Relaxed structures from a DFT study of B on Si's site next to interstitial Mn in Si (Fd-3m)

They can include metastable forms, forms that only their symmetry keeps from distorting, and reference structures, such as a clean host or a free molecule. Many lattices were held, and may come from another functional. Learned potentials proposed many of the starting structures, and made any amorphous part.

A supercell with the defect (1 B, 1 Mn and 215 Si atoms, charge +1, net moment 5 μB), relaxed in HSE06:
217
Lattice="16.3327 0 0 0 0 16.3327 0 -16.3327 0" pbc="T T T"
Si 0.679 -15.655 0.684
Si 6.121 -15.655 0.675
Si 11.574 -15.656 0.683
Si 3.409 -12.927 0.687
Si 8.846 -12.932 0.681
Si 14.294 -12.937 0.681
Si 0.684 -10.203 0.686
Si 6.125 -10.207 0.682
Si 11.57 -10.208 0.681
Si 3.402 -7.484 0.685
Si 8.845 -7.487 0.682
Si 14.293 -7.483 0.674
Si 0.681 -4.764 0.681
Si 6.122 -4.764 0.685
Si 11.565 -4.771 0.689
Si 3.402 -2.043 0.681
Si 8.841 -2.046 0.687
Si 14.292 -2.042 0.685
Si 4.767 -14.294 2.044
Si 10.21 -14.292 2.041
Si 15.654 -14.293 2.045
Si 2.042 -11.567 2.044
Si 7.486 -11.569 2.041
Si 12.931 -11.571 2.04
Si 4.764 -8.846 2.042
Si 10.208 -8.847 2.041
Si 15.653 -8.838 2.049
Si 2.041 -6.122 2.046
Si 7.485 -6.125 2.043
Si 12.933 -6.129 2.043
Si 4.761 -3.402 2.047
Si 10.207 -3.403 2.046
Si 15.656 -3.403 2.044
Si 2.042 -0.684 2.044
Si 7.478 -0.681 2.049
Si 12.932 -0.682 2.045
Si 3.402 -15.654 3.404
Si 8.852 -15.655 3.407
Si 14.294 -15.656 3.406
Si 0.682 -12.931 3.405
Si 6.125 -12.929 3.402
Si 11.57 -12.931 3.403
Si 3.402 -10.204 3.405
Si 8.845 -10.207 3.402
Si 14.293 -10.214 3.405
Si 0.678 -7.471 3.417
Si 6.122 -7.484 3.405
Si 11.567 -7.487 3.402
Si 3.398 -4.759 3.411
Si 8.842 -4.764 3.406
Si 14.291 -4.764 3.404
Si 0.679 -2.041 3.408
Si 6.11 -2.04 3.417
Si 11.569 -2.044 3.406
Si 2.045 -14.291 4.762
Si 7.484 -14.294 4.76
Si 12.933 -14.293 4.763
Si 4.765 -11.566 4.762
Si 10.208 -11.568 4.761
Si 15.654 -11.578 4.772
Si 2.041 -8.841 4.766
Si 7.485 -8.846 4.763
Si 12.933 -8.845 4.759
Si 4.762 -6.122 4.766
Si 10.206 -6.125 4.763
Si 15.654 -6.101 4.786
Si 2.037 -3.398 4.775
Si 7.481 -3.401 4.767
Si 12.93 -3.406 4.762
Si 4.741 -0.682 4.786
Si 10.218 -0.682 4.774
Si 15.653 -0.68 4.769
Si 0.689 -15.654 6.125
Si 6.123 -15.654 6.125
Si 11.59 -15.654 6.138
Si 14.294 -12.951 6.136
Si 3.406 -12.93 6.121
Si 8.84 -12.927 6.118
Si 0.681 -10.207 6.124
Si 6.122 -10.204 6.125
Si 11.566 -10.201 6.118
Si 3.398 -7.478 6.13
Si 8.842 -7.484 6.126
Si 14.292 -7.485 6.124
Si 6.117 -4.759 6.13
Si 11.569 -4.768 6.122
Si 14.292 -2.051 6.125
Si 8.846 -2.043 6.125
Si 0.673 -4.726 6.162
Si 3.365 -2.035 6.162
Si 4.766 -14.291 7.482
Si 10.196 -14.303 7.469
Si 15.664 -14.313 7.502
Si 2.048 -11.566 7.479
Si 7.483 -11.567 7.485
Si 12.944 -11.556 7.468
Si 4.761 -8.841 7.486
Si 10.207 -8.843 7.486
Si 15.656 -8.844 7.484
Si 2.037 -6.112 7.49
Si 7.481 -6.122 7.487
Si 12.931 -6.126 7.482
Si 4.752 -3.398 7.49
Si 10.206 -3.408 7.48
Si 15.655 -3.345 7.543
Si 1.986 -0.684 7.542
Si 7.484 -0.684 7.485
Si 12.954 -0.692 7.503
Si 3.402 -15.654 8.838
Si 8.844 -15.655 8.848
Si 0.691 -12.934 8.836
Si 6.123 -12.931 8.845
Si 11.535 -12.895 8.794
Si 3.403 -10.208 8.846
Si 8.841 -10.202 8.844
Si 14.293 -10.204 8.847
Si 0.68 -7.48 8.848
Si 6.11 -7.471 8.849
Si 11.57 -7.484 8.846
Si 8.846 -4.764 8.847
Si 14.292 -4.764 8.838
Si 11.573 -2.052 8.838
Si 6.12 -2.041 8.848
Si 14.433 -15.794 8.882
Si 3.365 -4.726 8.855
Si 0.525 -1.887 9.002
Si 12.915 -14.275 10.109
Si 2.025 -14.313 10.196
Si 7.483 -14.293 10.206
Si 4.755 -11.578 10.206
Si 10.202 -11.563 10.215
Si 15.667 -11.57 10.192
Si 2.043 -8.844 10.204
Si 7.479 -8.838 10.207
Si 12.933 -8.843 10.206
Si 4.741 -6.101 10.206
Si 10.218 -6.115 10.206
Si 15.653 -6.118 10.207
Si 7.484 -3.403 10.204
Si 12.954 -3.385 10.196
Si 1.985 -3.345 10.206
Si 4.758 -0.68 10.207
Si 10.21 -0.695 10.194
B 15.653 -0.677 10.207
Si 0.646 -15.793 11.427
Si 14.435 -2.006 11.426
Mn 14.375 -15.736 11.486
Si 6.122 -15.656 11.566
Si 11.561 -15.66 11.563
Si 3.391 -12.951 11.566
Si 8.846 -12.937 11.566
Si 14.299 -12.922 11.561
Si 0.68 -10.204 11.567
Si 6.122 -10.214 11.567
Si 11.575 -10.207 11.566
Si 3.403 -7.485 11.568
Si 8.853 -7.483 11.567
Si 14.294 -7.483 11.566
Si 0.689 -4.764 11.568
Si 6.123 -4.764 11.569
Si 11.59 -4.751 11.567
Si 3.403 -2.051 11.568
Si 8.843 -2.042 11.568
Si 4.765 -14.293 12.928
Si 10.212 -14.288 12.934
Si 15.751 -14.275 12.945
Si 2.059 -11.556 12.916
Si 7.488 -11.571 12.929
Si 12.927 -11.574 12.933
Si 4.768 -8.845 12.927
Si 10.21 -8.848 12.929
Si 15.654 -8.843 12.927
Si 2.045 -6.127 12.93
Si 7.484 -6.129 12.927
Si 12.932 -6.125 12.928
Si 4.765 -3.406 12.93
Si 10.195 -3.42 12.918
Si 15.664 -3.385 12.907
Si 12.913 -0.781 12.947
Si 2.024 -0.692 12.907
Si 7.482 -0.682 12.928
Si 3.39 -15.654 14.27
Si 8.845 -15.656 14.287
Si 14.297 -15.66 14.299
Si 0.734 -12.895 14.325
Si 6.124 -12.931 14.29
Si 11.565 -12.928 14.294
Si 3.41 -10.201 14.294
Si 8.846 -10.208 14.29
Si 14.294 -10.207 14.285
Si 0.682 -7.484 14.29
Si 6.125 -7.487 14.293
Si 11.57 -7.486 14.29
Si 3.406 -4.768 14.291
Si 8.839 -4.771 14.295
Si 14.293 -4.752 14.27
Si 0.69 -2.052 14.287
Si 11.533 -2.096 14.327
Si 6.122 -2.044 14.291
Si 12.926 -14.288 15.647
Si 12.931 -8.848 15.65
Si 15.654 -6.115 15.642
Si 4.754 -0.682 15.642
Si 15.665 -0.695 15.65
Si 2.058 -14.303 15.664
Si 7.487 -14.292 15.651
Si 4.767 -11.568 15.652
Si 10.205 -11.566 15.655
Si 15.645 -11.563 15.658
Si 2.042 -8.843 15.653
Si 7.486 -8.847 15.652
Si 4.765 -6.125 15.654
Si 10.207 -6.128 15.653
Si 2.047 -3.408 15.654
Si 7.482 -3.403 15.654
Si 12.942 -3.421 15.665
Si 10.201 -0.673 15.659
